Relaxed surfaces of ZrTa2N (P4/nmm)

Miller indices refer to the conventional cell with roughly a = 3.3 Å, c = 11.2 Å. A slab's termination, or an adsorbate's site, needn't be the most stable one. Unless it was free, the lattice is the bulk crystal's, which may come from another functional.

A (110) slab (10 N, 20 Ta and 10 Zr atoms), relaxed in r2SCAN:
40
Lattice="4.6993 0 0 0 11.1562 0 0 0 24.3986" pbc="T T F"
N 2.35 1.116 7.476
Ta 0 4.81 7.529
Ta 2.35 6.346 7.529
N 0 10.04 7.476
Ta 2.35 3.174 7.591
Ta 0 7.982 7.591
Zr 0 1.077 7.662
Zr 2.35 10.08 7.662
Ta 0 3.227 9.786
Ta 2.35 7.929 9.786
N 0 1.083 9.893
Zr 2.35 1.156 9.89
Ta 2.35 4.771 9.86
Ta 0 6.385 9.86
Zr 0 10 9.89
N 2.35 10.073 9.893
Zr 0 1.138 12.199
N 2.35 1.107 12.199
Ta 2.35 3.235 12.199
Ta 0 4.749 12.199
Ta 2.35 6.407 12.199
Ta 0 7.922 12.199
N 0 10.049 12.199
Zr 2.35 10.018 12.199
N 0 1.083 14.506
Zr 2.35 1.156 14.509
Ta 2.35 4.771 14.539
Ta 0 6.385 14.539
Zr 0 10 14.509
N 2.35 10.073 14.506
Ta 0 3.227 14.612
Ta 2.35 7.929 14.612
Zr 0 1.077 16.736
Zr 2.35 10.08 16.736
Ta 2.35 3.174 16.808
Ta 0 7.982 16.808
N 2.35 1.116 16.923
Ta 0 4.81 16.87
Ta 2.35 6.346 16.87
N 0 10.04 16.923

A (212) slab (16 N, 32 Ta and 16 Zr atoms), relaxed in r2SCAN:
64
Lattice="7.4302 0 0 1.486 11.5453 0 0 0 26.339" pbc="T T F"
Zr 0.486 2.601 7.771
Ta 2.394 4.912 7.887
Ta 4.788 6.243 8.081
N 0.521 0.531 8.223
N 2.591 2.884 8.245
Ta 6.923 8.19 8.352
Ta 1.727 10.113 8.625
Zr 2.596 0.753 8.986
Zr 4.711 3.123 9.038
Ta 7.147 5.292 9.04
Ta 1.86 7.14 9.44
N 4.787 0.973 9.544
Ta 4.131 8.799 9.612
N 7.011 3.253 9.664
Ta 6.366 10.451 9.93
Zr 6.983 1.055 10.235
Zr 1.842 3.495 10.441
Ta 4.029 5.699 10.539
Ta 6.293 7.325 10.837
N 1.856 1.298 10.987
N 4.106 3.626 11.119
Ta 8.515 9.153 11.142
Ta 3.336 10.772 11.495
Zr 4.089 1.475 11.726
Zr 6.324 3.831 11.777
Ta 1.107 6.095 11.991
Ta 3.347 7.787 12.287
N 6.308 1.695 12.397
N 1.095 4.038 12.544
Ta 5.587 9.534 12.583
Ta 7.792 11.208 12.956
Zr 1.116 1.86 13.123
Zr 3.342 4.261 13.216
Ta 5.582 6.458 13.383
N 3.363 2.083 13.795
Ta 7.788 8.132 13.756
N 5.58 4.426 13.942
Ta 2.597 9.88 14.052
Ta 3.351 0.026 14.348
Zr 5.565 2.29 14.562
Zr 7.8 4.645 14.613
Ta 2.608 6.895 14.844
N 0.352 2.495 15.22
Ta 4.859 8.513 15.197
N 2.602 4.823 15.352
Ta 7.081 10.341 15.502
Ta 0.429 0.422 15.8
Zr 2.616 2.626 15.898
Zr 4.905 5.066 16.104
Ta 7.009 7.215 16.409
N 4.878 2.868 16.675
Ta 1.813 8.867 16.727
N 7.102 5.148 16.795
Ta 4.084 10.526 16.899
Ta 4.741 0.829 17.299
Zr 7.177 2.998 17.301
Zr 1.862 5.368 17.353
Ta 4.217 7.553 17.714
Ta 6.452 9.476 17.987
N 1.867 3.236 18.094
N 3.937 5.59 18.116
Ta 8.587 11.424 18.258
Ta 2.064 1.209 18.452
Zr 3.973 3.52 18.568

A (102) slab (8 N, 16 Ta and 8 Zr atoms), relaxed in r2SCAN:
32
Lattice="3.3229 0 0 0 12.9856 0 0 0 26.1234" pbc="T T F"
Ta 0.831 4.828 7.832
Zr 2.492 7.396 7.775
Ta 2.492 2.796 8.545
N 2.492 9.203 8.855
N 0.831 6.555 9.021
Ta 0.831 0.431 9.078
Ta 2.492 11.103 9.555
Zr 0.831 8.485 10.165
Zr 2.492 5.684 10.385
Ta 0.831 3.031 10.67
Ta 2.492 0.832 11.281
N 2.492 7.59 11.574
N 0.831 4.826 11.782
Ta 0.831 11.559 11.857
Ta 2.492 9.403 12.635
Zr 0.831 6.725 12.977
Zr 2.492 3.941 13.146
Ta 0.831 1.263 13.488
N 2.492 5.84 14.342
Ta 2.492 12.093 14.267
N 0.831 3.076 14.549
Ta 0.831 9.834 14.843
Ta 2.492 7.635 15.453
Zr 0.831 4.982 15.739
Zr 2.492 2.181 15.958
Ta 0.831 12.548 16.568
Ta 2.492 10.235 17.045
N 2.492 4.111 17.103
N 0.831 1.462 17.269
Ta 0.831 7.87 17.579
Zr 0.831 3.27 18.348
Ta 2.492 5.838 18.292

A (322) slab (24 N, 48 Ta and 24 Zr atoms), relaxed in r2SCAN:
96
Lattice="11.6405 0 0 2.8457 11.638 0 0 0 25.8172" pbc="T T F"
Zr 11.911 8.875 7.73
Ta 6.625 2.358 7.949
Ta 10.201 11.328 7.889
N 2.312 8.417 7.98
N 12.244 11.015 7.996
Ta 5.481 5.051 8.112
Ta 4.174 7.685 8.277
Zr 2.733 10.529 8.548
Zr 9.812 1.569 8.59
Ta 8.333 4.349 8.575
Ta 7.302 6.982 8.71
N 0.367 1.138 8.77
N 10.32 3.853 8.879
Ta 6.186 9.561 8.871
Ta 2.342 0.609 9.112
Ta 9.283 8.948 9.319
Zr 12.402 3.307 9.384
Zr 10.795 6.041 9.441
N 12.891 5.537 9.723
Ta 8.094 11.545 9.667
Ta 4.316 2.567 9.763
N 11.305 8.333 9.76
Ta 3.295 5.165 9.906
Zr 13.469 7.794 10.157
Zr 11.687 10.653 10.308
Ta 7.348 1.715 10.363
Ta 6.381 4.357 10.564
N 13.877 10.119 10.635
N 9.441 1.258 10.73
Ta 5.279 6.979 10.719
Ta 4.319 9.596 10.916
Zr 11.593 0.72 11.129
Zr 9.802 3.515 11.183
Ta 8.312 6.276 11.204
Ta 7.334 8.879 11.401
N 11.973 3 11.525
N 10.377 5.769 11.583
Ta 6.192 11.528 11.641
Ta 2.404 2.49 11.839
Zr 12.509 5.223 12.024
Zr 10.803 8.037 12.018
Ta 9.243 10.785 12.138
Ta 5.401 1.764 12.371
N 12.935 7.503 12.386
Ta 4.309 4.403 12.538
N 11.303 10.266 12.517
Ta 3.337 7.014 12.754
Zr 8.862 0.909 12.94
Zr 13.471 9.759 12.877
Ta 7.355 3.654 13.063
N 11.029 0.402 13.3
Ta 6.383 6.265 13.279
N 9.397 3.165 13.431
Ta 5.291 8.904 13.446
Ta 4.295 11.521 13.679
Zr 11.53 2.631 13.799
Zr 9.824 5.445 13.793
Ta 8.288 8.179 13.978
N 11.956 4.899 14.234
Ta 7.346 10.778 14.176
N 10.359 7.668 14.293
Ta 3.358 1.789 14.416
Ta 2.38 4.393 14.613
Zr 12.531 7.153 14.634
Zr 10.74 9.948 14.688
Ta 6.373 1.072 14.901
Ta 5.413 3.689 15.098
N 12.891 9.41 15.087
N 8.456 0.55 15.182
Ta 4.311 6.311 15.253
Zr 10.646 0.016 15.509
Ta 3.344 8.953 15.454
Zr 8.864 2.875 15.66
Ta 7.397 5.503 15.911
N 11.028 2.335 16.057
N 9.442 5.131 16.094
Ta 6.376 8.102 16.054
Ta 5.444 10.761 16.15
Zr 11.538 4.627 16.377
Zr 9.93 7.361 16.433
Ta 1.408 1.72 16.498
Ta 8.35 10.059 16.705
Ta 4.506 1.107 16.946
N 12.013 6.815 16.938
N 10.325 9.53 17.047
Ta 3.39 3.686 17.107
Ta 2.359 6.319 17.242
Zr 12.521 9.099 17.227
Zr 7.959 0.139 17.269
Ta 6.518 2.983 17.54
Ta 5.211 5.617 17.705
N 8.38 2.251 17.837
N 12.934 11.291 17.822
Ta 4.067 8.311 17.868
Ta 3.337 10.979 17.929
Zr 10.422 1.793 18.088

A (320) slab (24 N, 48 Ta and 24 Zr atoms), relaxed in r2SCAN:
96
Lattice="11.1562 0 0 0 11.9809 0 0 0 25.5985" pbc="T T F"
N 1.124 11.545 7.595
Ta 3.093 11.29 7.703
Ta 6.366 11.393 7.709
Zr 10.135 11.569 7.719
N 10.073 1.726 7.947
Ta 4.758 1.576 7.99
Ta 7.952 1.667 8.095
Zr 1.138 1.71 8.172
Ta 6.328 3.919 8.448
N 1.139 3.999 8.426
Ta 3.203 3.93 8.509
Zr 10.098 3.898 8.594
Ta 4.811 6.19 8.879
Ta 7.971 6.174 8.934
N 10.046 6.228 8.872
Zr 1.1 6.178 9.058
Ta 3.185 8.547 9.248
Ta 6.381 8.498 9.302
N 1.126 8.455 9.394
Zr 10.082 8.432 9.471
Zr 1.165 10.777 9.802
Ta 4.769 10.825 9.819
Ta 7.945 10.831 9.758
N 10.088 10.784 9.762
Ta 3.214 1.149 10.24
Ta 6.372 1.142 10.281
N 1.097 1.16 10.338
Zr 10.047 1.172 10.318
Ta 7.923 3.46 10.65
Ta 4.77 3.457 10.749
Zr 1.172 3.482 10.806
N 10.08 3.469 10.776
Ta 3.248 5.737 11.168
N 1.091 5.766 11.233
Ta 6.386 5.755 11.188
Zr 9.992 5.754 11.224
Ta 4.726 8.043 11.614
Ta 7.903 8.047 11.584
N 10.081 8.068 11.632
Zr 1.186 8.034 11.724
Ta 6.387 10.341 12.086
N 1.113 10.367 12.092
Ta 3.224 10.356 12.097
Zr 10.035 10.367 12.064
Zr 1.144 0.697 12.591
Ta 4.744 0.695 12.599
Ta 7.92 0.668 12.56
N 10.048 0.69 12.565
N 1.108 2.997 13.033
Ta 3.236 3.019 13.038
Ta 6.413 2.991 13
Zr 10.013 2.99 13.007
Zr 1.121 5.301 13.534
Ta 4.769 5.326 13.512
Ta 7.932 5.311 13.502
N 10.043 5.3 13.506
Zr 9.97 7.633 13.874
N 1.075 7.6 13.966
Ta 3.253 7.621 14.014
Ta 6.43 7.624 13.985
Zr 1.164 9.913 14.374
Ta 4.771 9.913 14.41
Ta 7.908 9.93 14.43
N 10.065 9.901 14.365
N 1.076 0.217 14.823
Ta 6.387 0.23 14.85
Zr 9.985 0.204 14.792
Ta 3.233 0.227 14.949
Zr 1.11 2.515 15.28
Ta 4.784 2.544 15.317
N 10.059 2.526 15.26
Ta 7.942 2.537 15.358
Ta 3.211 4.837 15.84
Ta 6.387 4.842 15.779
N 1.068 4.884 15.837
Zr 9.992 4.89 15.796
Zr 1.074 7.235 16.128
N 10.03 7.212 16.204
Ta 4.776 7.169 16.296
Ta 7.971 7.12 16.351
Zr 10.056 9.489 16.541
N 1.11 9.439 16.726
Ta 3.185 9.494 16.665
Ta 6.345 9.477 16.719
Zr 1.058 11.769 17.005
Ta 7.953 11.738 17.089
Ta 4.828 11.748 17.151
N 10.017 11.668 17.172
Zr 10.018 1.977 17.427
Ta 3.204 2.019 17.504
Ta 6.398 2.111 17.608
N 1.083 1.961 17.651
Zr 1.021 4.098 17.88
Ta 4.79 4.274 17.889
Ta 8.063 4.377 17.895
N 10.032 4.122 18.004

A (321) slab (24 N, 48 Ta and 24 Zr atoms), relaxed in r2SCAN:
96
Lattice="11.9809 0 0 4.608 11.1942 0 0 0 25.7446" pbc="T T F"
Zr 12.474 9.828 7.713
N 7.848 0.756 7.798
Ta 10.371 4.567 7.751
Ta 8.093 2.76 7.952
Ta 10.392 7.609 8.047
N 10.311 9.695 7.969
Ta 8.127 5.935 8.14
Zr 5.693 0.712 8.363
Ta 5.799 4.343 8.455
N 3.396 0.704 8.594
Zr 8.101 9.687 8.597
Ta 3.467 2.757 8.841
Ta 5.862 7.537 8.786
N 5.772 9.603 8.869
Ta 3.535 5.901 8.988
Zr 1.21 0.598 9.223
Ta 13.13 4.292 9.327
Zr 15.536 9.578 9.444
Ta 13.1 7.414 9.469
N 10.909 0.551 9.567
Ta 10.808 2.631 9.616
N 13.181 9.532 9.77
Zr 8.58 0.587 9.982
Ta 10.829 5.811 10.047
Ta 8.544 4.158 10.283
Zr 10.827 9.455 10.322
N 6.237 0.504 10.493
Ta 8.516 7.373 10.482
Ta 6.221 2.647 10.586
N 8.521 9.512 10.779
Ta 6.241 5.762 10.875
Zr 3.909 0.541 10.977
Ta 3.925 4.137 11.193
Zr 6.239 9.381 11.221
N 1.611 0.437 11.397
Ta 3.943 7.267 11.377
Ta 1.648 2.591 11.518
N 3.913 9.414 11.618
Ta 13.611 5.749 11.738
Zr 11.317 0.453 11.886
Ta 11.317 4.01 12.126
Zr 13.597 9.319 12.052
N 8.988 0.354 12.254
Ta 9.001 2.466 12.448
Ta 11.29 7.184 12.381
N 11.296 9.314 12.549
Zr 6.679 0.361 12.74
Ta 8.975 5.631 12.717
Ta 6.692 3.97 13.028
Zr 8.989 9.24 13.005
N 4.371 0.287 13.196
Ta 6.666 7.135 13.296
Ta 4.377 2.417 13.363
N 6.679 9.247 13.49
Ta 4.35 5.591 13.619
Zr 2.07 0.282 13.692
Zr 4.35 9.148 13.858
Ta 2.056 3.852 14.007
N 11.754 0.187 14.126
Ta 14.019 7.009 14.226
N 14.056 9.164 14.348
Ta 11.724 2.333 14.368
Zr 9.429 0.22 14.523
Ta 11.742 5.464 14.551
Zr 11.758 9.06 14.768
Ta 9.426 3.839 14.869
N 7.147 0.089 14.966
Ta 9.446 6.954 15.159
Ta 7.151 2.227 15.263
N 9.43 9.097 15.251
Zr 4.84 0.146 15.422
Ta 7.123 5.443 15.461
Ta 4.838 3.789 15.697
Zr 7.087 9.013 15.762
N 2.487 0.069 15.974
Ta 4.86 6.97 16.129
N 4.758 9.05 16.178
Zr 0.131 0.023 16.301
Ta 2.568 2.187 16.276
Ta 2.537 5.309 16.418
Zr 14.457 9.003 16.522
Ta 12.132 3.7 16.757
Ta 12.201 6.844 16.904
N 14.503 11.192 16.876
Ta 9.806 2.064 16.958
Zr 12.174 11.108 17.148
N 12.271 8.897 17.151
Ta 9.868 5.258 17.29
Zr 9.974 8.889 17.381
Ta 7.54 3.666 17.605
Ta 5.275 1.991 17.698
Ta 7.575 6.841 17.793
N 9.964 11.1 17.775
N 7.82 8.845 17.947
Ta 5.297 5.034 17.993
Zr 7.802 10.967 18.032

A (213) slab (16 N, 32 Ta and 16 Zr atoms), relaxed in r2SCAN:
64
Lattice="7.4302 0 0 -1.486 12.014 0 0 0 25.8999" pbc="T T F"
N 5.054 11.98 7.83
Ta 5.285 5.089 8.095
Ta 0.275 6.412 8.218
Ta 2.418 8.344 8.25
Zr 3.293 2.818 8.268
Ta 4.691 10.149 8.282
Zr 1.067 0.377 8.412
N 5.484 3.175 8.742
N 3.333 0.795 8.918
Ta 2.653 5.603 9.278
Zr 0.256 3.447 9.418
Zr 5.565 1.04 9.456
Ta 4.823 7.405 9.474
Ta -0.318 9.13 9.496
Ta 1.948 10.805 9.563
N 2.558 3.667 10.15
N 0.342 1.345 10.246
Ta -0.42 6.164 10.725
Zr 4.805 3.966 10.862
Ta 1.835 7.805 10.854
Ta 4.066 9.644 10.905
Zr 2.575 1.563 10.969
Ta -1.144 11.348 11.09
N -0.371 4.181 11.497
N 4.832 1.861 11.632
Zr 1.851 4.474 12.169
Ta 4.072 6.722 12.15
Ta 6.319 8.423 12.223
Zr 7.058 2.112 12.314
Ta 1.125 10.204 12.278
Ta 3.34 11.936 12.392
N 4.085 4.757 12.905
N 1.859 2.412 12.995
Ta 1.118 7.247 13.508
Zr 6.317 5.057 13.586
Ta 3.333 8.978 13.622
Ta 1.872 0.447 13.749
Zr 4.093 2.695 13.731
Ta 5.57 10.76 13.677
N 1.112 5.308 14.268
N 6.315 2.988 14.403
Ta 5.602 7.835 14.81
Zr 3.369 5.606 14.931
Zr 1.14 3.202 15.037
Ta 0.392 9.539 14.995
Ta 2.624 11.378 15.046
Ta 6.364 1.005 15.175
N 5.603 5.823 15.654
N 3.386 3.502 15.75
Ta 2.51 8.377 16.337
Zr 0.379 6.128 16.444
Ta 4.776 10.053 16.404
Ta -0.365 11.777 16.426
Zr 5.688 3.722 16.482
Ta 3.291 1.566 16.622
N 2.611 6.373 16.982
N 0.46 3.994 17.158
Zr 4.877 6.792 17.488
Zr 2.652 4.35 17.632
Ta -0.233 9.034 17.618
Ta 2.041 10.838 17.65
Ta 5.669 0.756 17.682
Ta 0.66 2.08 17.805
N -0.596 7.202 18.069

A (111) slab (10 N, 20 Ta and 10 Zr atoms), relaxed in r2SCAN with the first 14 atoms held:
40
Lattice="4.6993 0 0 2.3496 11.4009 0 0 0 26.1778" pbc="T T F"
Zr 2.35 11.272 11.346
N 4.699 11.284 11.349
Ta 2.35 1.932 11.78
Ta 4.699 3.443 12.098
Ta 2.35 5.053 12.438
Ta 4.699 6.564 12.756
Zr 2.35 8.624 13.19
N 4.699 8.612 13.187
N 2.35 10.8 13.648
Zr 4.699 10.788 13.645
Ta 4.699 1.447 14.079
Ta 2.35 2.958 14.398
Ta 4.699 4.569 14.737
Ta 2.35 6.08 15.055
Ta 4.699 4.542 7.745
Ta 2.35 6.103 7.931
Ta 4.699 7.518 8.271
N 4.699 9.574 8.563
Zr 2.35 9.561 8.735
N 4.699 0.336 9.019
Zr 2.35 0.278 9.151
Ta 4.699 2.35 9.482
Ta 2.35 3.914 9.688
Ta 4.699 5.51 10.2
Ta 2.35 7.033 10.456
N 2.35 9.104 10.923
Zr 4.699 9.068 10.912
Zr 4.699 8.085 15.439
N 2.35 8.185 15.439
N 4.699 10.331 15.878
Zr 2.35 10.409 15.914
Ta 2.35 0.991 16.629
Ta 4.699 2.631 16.619
Ta 2.35 4.108 17.063
Ta 4.699 5.653 17.332
Zr 2.35 7.709 17.595
N 4.699 7.651 17.797
Zr 4.699 9.792 18.037
N 2.35 9.861 18.244
Ta 4.699 0.474 18.332

A (112) slab (10 N, 20 Ta and 10 Zr atoms), relaxed in r2SCAN:
40
Lattice="4.6993 0 0 0 12.1055 0 0 0 26.1546" pbc="T T F"
Ta 0 6.849 7.834
N 0 8.772 8.351
Zr 2.35 8.801 8.542
Ta 2.35 3.185 8.585
Ta 0 4.455 9.172
N 2.35 10.842 9.198
Ta 2.35 5.96 9.449
Zr 0 10.768 9.352
Ta 2.35 0.643 9.984
Ta 0 2.103 10.51
Zr 0 7.779 10.528
N 2.35 7.894 10.548
Ta 2.35 3.62 11.225
N 0 9.899 11.368
Zr 2.35 10.014 11.442
Ta 0 4.993 11.862
Ta 0 11.913 12.176
Zr 2.35 6.932 12.635
N 0 7.002 12.651
Ta 2.35 1.201 12.754
Ta 0 2.695 13.401
N 2.35 8.999 13.503
Zr 0 9.07 13.519
Ta 2.35 4.089 13.979
Ta 2.35 11.009 14.293
Zr 0 5.988 14.713
N 2.35 6.103 14.787
Ta 0 0.276 14.93
Ta 2.35 1.793 15.644
N 0 8.108 15.606
Zr 2.35 8.223 15.627
Ta 0 3.253 16.171
Ta 0 10.042 16.706
Zr 2.35 5.234 16.803
N 0 5.16 16.956
Ta 2.35 11.547 16.983
Ta 0 0.711 17.57
Zr 0 7.201 17.613
N 2.35 7.23 17.804
Ta 2.35 9.153 18.321

A (210) slab (14 N, 28 Ta and 14 Zr atoms), relaxed in r2SCAN:
56
Lattice="7.4302 0 0 0 11.1562 0 0 0 24.6593" pbc="T T F"
N 1.307 10.012 7.647
Zr 1.321 1.006 7.744
Ta 1.127 4.823 7.696
Ta 1.048 8.04 7.673
N 3.406 1.068 8.226
Ta 3.259 6.415 8.225
Ta 3.294 3.206 8.34
Zr 3.363 9.985 8.452
Ta 5.544 4.812 8.935
Ta 5.608 7.946 8.913
Zr 5.459 1.055 9.105
N 5.539 10.006 9.075
Ta 0.381 3.213 9.649
N 0.316 1.058 9.682
Ta 0.368 6.401 9.754
Zr 0.322 9.979 9.756
Zr 2.597 1.116 10.515
Ta 2.584 4.791 10.467
Ta 2.578 7.927 10.484
N 2.607 10.051 10.536
Ta 4.809 3.264 11.124
N 4.852 1.07 11.203
Ta 4.821 6.434 11.205
Zr 4.832 9.957 11.336
Zr 7.075 1.146 11.903
Ta 7.038 4.761 11.917
N 7.07 10.05 11.946
Ta 7.071 7.917 11.972
N 1.846 1.106 12.714
Ta 1.845 3.239 12.688
Ta 1.878 6.395 12.742
Zr 1.841 10.01 12.756
Zr 4.084 1.199 13.323
Ta 4.095 4.722 13.454
Ta 4.108 7.892 13.535
N 4.064 10.087 13.456
N 6.309 1.105 14.124
Zr 6.319 10.04 14.144
Ta 6.338 3.229 14.175
Ta 6.332 6.365 14.193
Zr 1.164 1.177 14.903
Ta 1.118 4.755 14.906
Ta 1.105 7.943 15.01
N 1.171 10.098 14.977
N 3.377 1.15 15.584
Zr 3.457 10.101 15.554
Ta 3.308 3.211 15.747
Ta 3.372 6.344 15.725
Zr 5.554 1.171 16.207
Ta 5.622 7.95 16.319
Ta 5.658 4.741 16.435
N 5.51 10.089 16.433
Zr 0.165 10.15 16.915
N 0.179 1.144 17.013
Ta 0.438 3.116 16.987
Ta 0.359 6.333 16.963

A (211) slab (14 N, 28 Ta and 14 Zr atoms), relaxed in r2SCAN:
56
Lattice="7.4302 0 0 -2.9721 11.2547 0 0 0 24.8667" pbc="T T F"
Ta 5.476 6.941 7.74
Zr 3.471 1.642 7.756
N 0.532 10.764 7.967
Ta 0.266 8.756 8.119
Ta 5.464 3.919 8.188
N 5.577 1.821 8.262
Ta 0.283 5.642 8.406
Zr 2.594 10.87 8.744
Ta 2.578 7.329 8.976
Zr 0.265 1.928 9.087
Ta 2.612 4.144 9.287
N -2.653 11.021 9.336
Ta 4.873 8.938 9.478
N 2.562 2.017 9.692
Ta 4.792 5.789 10.028
Zr -0.44 11.034 10.035
Zr 4.811 2.191 10.517
Ta -0.39 7.491 10.464
Ta -0.379 4.327 10.799
N 1.857 11.183 10.777
Ta 1.818 9.038 11.043
N -0.356 2.167 11.179
Ta 1.843 5.928 11.374
Zr 4.077 11.198 11.592
Zr 1.858 2.38 11.867
Ta 4.07 7.687 11.964
N 1.872 0.148 12.198
Ta 4.079 4.539 12.368
Ta -1.107 9.266 12.499
N 4.072 2.403 12.669
Ta -1.097 6.119 12.903
Zr 4.087 0.171 12.999
Zr 6.326 2.607 13.275
Ta 1.129 7.877 13.493
N 6.3 0.383 13.687
Ta 1.154 4.768 13.823
N 1.115 2.622 14.089
Ta 3.351 9.478 14.068
Zr 1.133 0.36 14.35
Ta 3.362 6.315 14.403
Zr 3.412 2.772 14.832
Ta -1.82 8.016 14.839
N 3.382 0.534 15.174
Ta 5.529 4.867 15.389
N 5.625 2.784 15.531
Ta 0.36 9.662 15.58
Zr 5.679 0.623 15.78
Ta 0.394 6.477 15.89
Zr 0.378 2.935 16.123
Ta 2.69 8.164 16.461
N 0.367 0.73 16.605
Ta 2.706 5.049 16.747
Ta -2.492 9.886 16.679
N 2.441 3.041 16.9
Zr 2.473 0.908 17.11
Ta 4.926 6.865 17.127
